Relaxed structures from a DFT study of the aqueous cleavage of the Si-O bond of Si(CH3)(OCH3)(CH2OC(O)(C(CH3)(=CH2)))-OCH3 by OH⁻; 3 further explicit waters

They can include metastable forms and fragments. Learned potentials proposed many of the starting structures.

The reactants' complex (8 C, 23 H, 8 O and 1 Si atoms, charge -1, singlet), relaxed in B3LYP-D4 in a continuum of water:
40
pbc="F F F"
C -1.643 -2.931 -0.669
C -0.664 -2.622 -1.536
C -0.631 -3.094 -2.963
C 0.455 -1.726 -1.133
O 1.273 -1.276 -1.924
O 0.499 -1.432 0.168
C 1.487 -0.463 0.599
Si 1.184 1.264 -0.116
C 2.488 1.887 -1.267
O 1.093 2.214 1.24
C 0.918 3.634 1.224
O -0.311 1.261 -0.82
C -0.665 1.528 -2.177
O -0.263 -2.712 2.773
O -1.743 -0.57 2.951
O -2.595 0.421 0.654
O 0.081 1.182 3.691
H -1.647 -2.557 0.356
H -2.474 -3.569 -0.979
H -1.483 -3.754 -3.171
H -0.667 -2.24 -3.66
H 0.302 -3.641 -3.177
H 1.4 -0.451 1.693
H 2.493 -0.827 0.339
H 2.527 1.282 -2.185
H 3.474 1.836 -0.776
H 2.301 2.936 -1.549
H 1.767 4.128 0.725
H -0.014 3.908 0.704
H 0.862 3.983 2.264
H -0.169 2.439 -2.545
H -0.389 0.681 -2.824
H -1.754 1.672 -2.222
H 0.09 -2.612 1.875
H -2.467 -0.633 3.59
H -0.864 -1.897 2.874
H -1.785 0.683 0.173
H -2.272 0.038 1.531
H 0.437 1.515 2.844
H -0.633 0.516 3.425

The products' complex (8 C, 23 H, 8 O and 1 Si atoms, charge -1, singlet), relaxed in B3LYP-D4 in a continuum of water:
40
pbc="F F F"
C -3.489 0.031 -0.858
C -3.035 0.719 0.203
C -3.734 0.754 1.534
C -1.767 1.503 0.122
O -1.332 2.165 1.058
O -1.145 1.428 -1.049
C 0.134 2.103 -1.189
Si 1.541 1.32 -0.153
C 2.163 2.504 1.139
O 2.831 1.188 -1.218
C 2.852 0.271 -2.306
O -0.346 -1.796 -0.998
C 0.494 -2.851 -1.442
O -1.705 -2.445 1.336
O -0.137 -0.534 2.691
O 3.007 -1.838 1.016
O 1.078 -0.113 0.404
H -4.417 -0.543 -0.79
H -2.956 0.022 -1.809
H -4.003 1.786 1.813
H -3.078 0.368 2.331
H -4.649 0.147 1.506
H 0.355 2.026 -2.263
H 0.003 3.171 -0.949
H 2.441 3.473 0.689
H 3.054 2.096 1.644
H 1.391 2.691 1.9
H 2.985 -0.764 -1.949
H 3.692 0.526 -2.969
H 1.918 0.315 -2.894
H -0.106 -3.542 -2.053
H 1.327 -2.472 -2.06
H 0.919 -3.419 -0.595
H 0.211 -1.124 -0.493
H -1.221 -1.815 1.916
H 0.521 -0.969 3.254
H 2.286 -1.188 0.771
H 2.867 -2.59 0.424
H -1.301 -2.275 0.453
H 0.352 -0.327 1.834

An intermediate (8 C, 23 H, 8 O and 1 Si atoms, charge -1, singlet), relaxed in B3LYP-D4 in a continuum of water:
40
pbc="F F F"
C 1.267 1.365 4.219
C 0.615 1.623 3.074
C 0.375 3.014 2.553
C 0.11 0.462 2.273
O 0.283 -0.716 2.572
O -0.561 0.844 1.198
C -1.027 -0.166 0.262
Si 0.26 -1.047 -0.866
C 1.206 -2.538 -0.211
O 1.481 0.205 -0.453
C 2.802 0.186 -0.944
O -1.182 -2.076 -1.455
C -1.767 -3.149 -0.757
O 0.447 -0.627 -2.51
O -1.885 2.021 -2.864
O 0.436 2.498 -1.339
O -2.956 -0.582 -2.699
H 1.657 2.179 4.836
H 1.426 0.341 4.564
H 0.773 3.761 3.253
H 0.863 3.158 1.576
H -0.699 3.207 2.404
H -1.734 0.378 -0.377
H -1.6 -0.915 0.826
H 0.611 -3.056 0.557
H 2.174 -2.278 0.24
H 1.389 -3.268 -1.018
H 2.847 0.419 -2.024
H 3.284 -0.797 -0.795
H 3.404 0.94 -0.408
H -1.188 -4.084 -0.88
H -2.787 -3.332 -1.141
H -1.853 -2.954 0.329
H -0.124 -1.168 -3.073
H -2.203 1.097 -2.754
H -1.08 2.102 -2.304
H 0.161 3.009 -0.564
H 0.82 1.653 -0.963
H -2.303 -1.166 -2.202
H -3.742 -0.544 -2.134
